Relaxed structures: P4/nmm TaMoN(001) on Fm-3m Cu(111)

5 cells of TaMoN(001) on 9 of Cu(111), with [110] along [1-21]; the film is strained by +4.6% and +0.6% in the plane and −1.4% along its normal. The learned potential PET-MAD placed the film on the substrate, for up to three pairs of terminations. DFT then relaxed up to 6 Å on each side of the interface, with the rest of the substrate held and the rest of the film rigid, and the same atoms of each slab alone.

The interface (54 Cu, 20 Mo, 20 N and 20 Ta atoms), relaxed in r2SCAN+rVV10:
114
Lattice="0 4.3716 0 -11.3577 -2.1858 0 0 0 40.32" pbc="T T F"
Cu -10.095 -1.462 7.249
Cu -8.833 0.724 7.249
Cu -6.309 0.724 7.249
Cu -3.785 0.724 7.249
Cu -1.261 0.724 7.249
Cu -7.571 2.909 7.249
Cu -5.047 2.909 7.249
Cu -2.523 2.909 7.249
Cu 0.001 2.909 7.249
Cu -8.834 -0.734 9.276
Cu -6.31 -0.734 9.276
Cu -10.096 1.452 9.276
Cu -7.572 1.452 9.276
Cu -5.048 1.452 9.276
Cu -2.524 1.452 9.276
Cu 0 1.452 9.276
Cu -3.786 3.638 9.276
Cu -1.262 3.638 9.276
Cu -11.353 -2.184 11.309
Cu -10.091 0.002 11.309
Cu -7.567 0.002 11.309
Cu -5.043 0.002 11.309
Cu -2.519 0.002 11.309
Cu -8.829 2.188 11.309
Cu -6.305 2.188 11.309
Cu -3.781 2.188 11.309
Cu -1.257 2.188 11.309
Cu -10.094 -1.426 13.336
Cu -3.777 0.756 13.345
Cu -5.053 2.942 13.342
Cu -8.819 0.747 13.36
Cu -6.32 0.732 13.363
Cu -1.265 0.723 13.362
Cu -7.566 2.909 13.365
Cu -2.511 2.918 13.367
Cu -0.009 2.933 13.353
Cu -3.775 -0.685 15.342
Cu -10.096 1.512 15.332
Cu -5.059 1.503 15.339
Cu -8.81 -0.709 15.376
Cu -6.344 -0.738 15.429
Cu -2.491 1.445 15.435
Cu -0.023 1.48 15.367
Cu -7.553 1.443 15.487
Cu -1.288 3.627 15.481
Cu -10.099 0.042 17.269
Cu -5.052 0.043 17.289
Cu -3.784 2.227 17.297
Cu -11.354 -2.143 17.387
Cu -8.85 2.224 17.414
Cu -2.572 0.035 17.604
Cu -6.267 2.223 17.58
Cu -7.593 0.032 17.666
Cu -1.241 2.22 17.661
N -3.221 -0.017 19.733
N -5.534 2.169 19.734
N -0.977 2.169 19.749
N -7.779 -0.016 19.752
N -10.052 2.167 19.76
Ta -10.055 -0.02 19.933
Ta -5.509 -0.018 19.941
Ta -3.248 2.166 19.946
Ta -0.955 -0.018 19.981
Ta -7.796 2.167 19.987
Mo -7.784 -0.013 21.868
Mo -3.241 -0.013 21.858
Mo -10.056 2.172 21.873
Mo -5.512 2.172 21.859
Mo -0.97 2.172 21.866
Mo -10.056 -0.013 23.326
Mo -5.511 -0.013 23.322
Mo -0.972 -0.013 23.324
Mo -7.782 2.172 23.325
Mo -3.242 2.172 23.321
Ta -7.784 -0.013 25.147
Ta -3.241 -0.013 25.147
Ta -10.056 2.172 25.147
Ta -5.513 2.172 25.147
Ta -0.97 2.172 25.147
N -10.058 -0.015 25.482
N -5.515 -0.015 25.482
N -0.972 -0.015 25.482
N -7.786 2.171 25.482
N -3.243 2.171 25.482
N -7.785 -0.015 27.365
N -3.242 -0.015 27.365
N -10.057 2.171 27.365
N -5.514 2.171 27.365
N -0.971 2.171 27.365
Ta -10.056 -0.014 27.701
Ta -5.513 -0.014 27.701
Ta -0.97 -0.014 27.701
Ta -7.784 2.172 27.701
Ta -3.241 2.172 27.701
Mo -7.792 -0.019 29.521
Mo -3.249 -0.019 29.521
Mo -10.064 2.167 29.521
Mo -5.521 2.167 29.521
Mo -0.977 2.167 29.521
Mo -10.06 -0.019 30.978
Mo -5.517 -0.019 30.978
Mo -0.974 -0.019 30.978
Mo -7.788 2.167 30.978
Mo -3.245 2.167 30.978
Ta -7.787 -0.018 32.772
Ta -3.244 -0.017 32.772
Ta -10.059 2.168 32.772
Ta -5.516 2.168 32.772
Ta -0.973 2.168 32.772
N -10.061 -0.019 33.14
N -5.518 -0.019 33.14
N -0.974 -0.019 33.14
N -7.789 2.166 33.14
N -3.246 2.166 33.14

The strained slab of P4/nmm TaMoN(001) alone (20 Mo, 20 N and 20 Ta atoms), relaxed in r2SCAN+rVV10:
60
Lattice="0 4.3716 0 -11.3577 -2.1858 0 0 0 26.88" pbc="T T F"
N -7.779 0.002 6.708
N -3.237 0.002 6.708
N -10.051 2.187 6.707
N -5.508 2.188 6.707
N -0.965 2.188 6.707
Ta -10.052 0.003 7.09
Ta -5.508 0.003 7.091
Ta -0.964 0.003 7.09
Ta -7.779 2.188 7.09
Ta -3.236 2.189 7.09
Mo -7.78 0.002 8.875
Mo -3.237 0.002 8.875
Mo -10.051 2.188 8.875
Mo -5.508 2.188 8.875
Mo -0.965 2.188 8.875
Mo -10.051 0.003 10.343
Mo -5.508 0.003 10.343
Mo -0.964 0.002 10.343
Mo -7.779 2.188 10.343
Mo -3.236 2.188 10.343
Ta -7.78 0.003 12.164
Ta -3.237 0.003 12.164
Ta -10.051 2.188 12.164
Ta -5.508 2.188 12.164
Ta -0.965 2.188 12.164
N -10.053 0.001 12.498
N -5.51 0.001 12.498
N -0.967 0.001 12.498
N -7.782 2.187 12.498
N -3.239 2.187 12.498
N -7.781 0.001 14.382
N -3.238 0.001 14.382
N -10.052 2.187 14.382
N -5.509 2.187 14.382
N -0.966 2.187 14.382
Ta -10.052 0.002 14.718
Ta -5.508 0.002 14.718
Ta -0.965 0.002 14.718
Ta -7.78 2.187 14.718
Ta -3.237 2.187 14.718
Mo -7.788 -0.003 16.538
Mo -3.245 -0.003 16.538
Mo -10.059 2.183 16.538
Mo -5.516 2.183 16.538
Mo -0.973 2.183 16.538
Mo -10.055 -0.003 17.995
Mo -5.512 -0.003 17.995
Mo -0.969 -0.003 17.995
Mo -7.784 2.183 17.995
Mo -3.241 2.183 17.995
Ta -7.783 -0.002 19.788
Ta -3.24 -0.002 19.788
Ta -10.054 2.184 19.788
Ta -5.511 2.184 19.788
Ta -0.968 2.184 19.788
N -10.056 -0.004 20.156
N -5.513 -0.004 20.156
N -0.97 -0.004 20.156
N -7.785 2.182 20.156
N -3.242 2.182 20.156
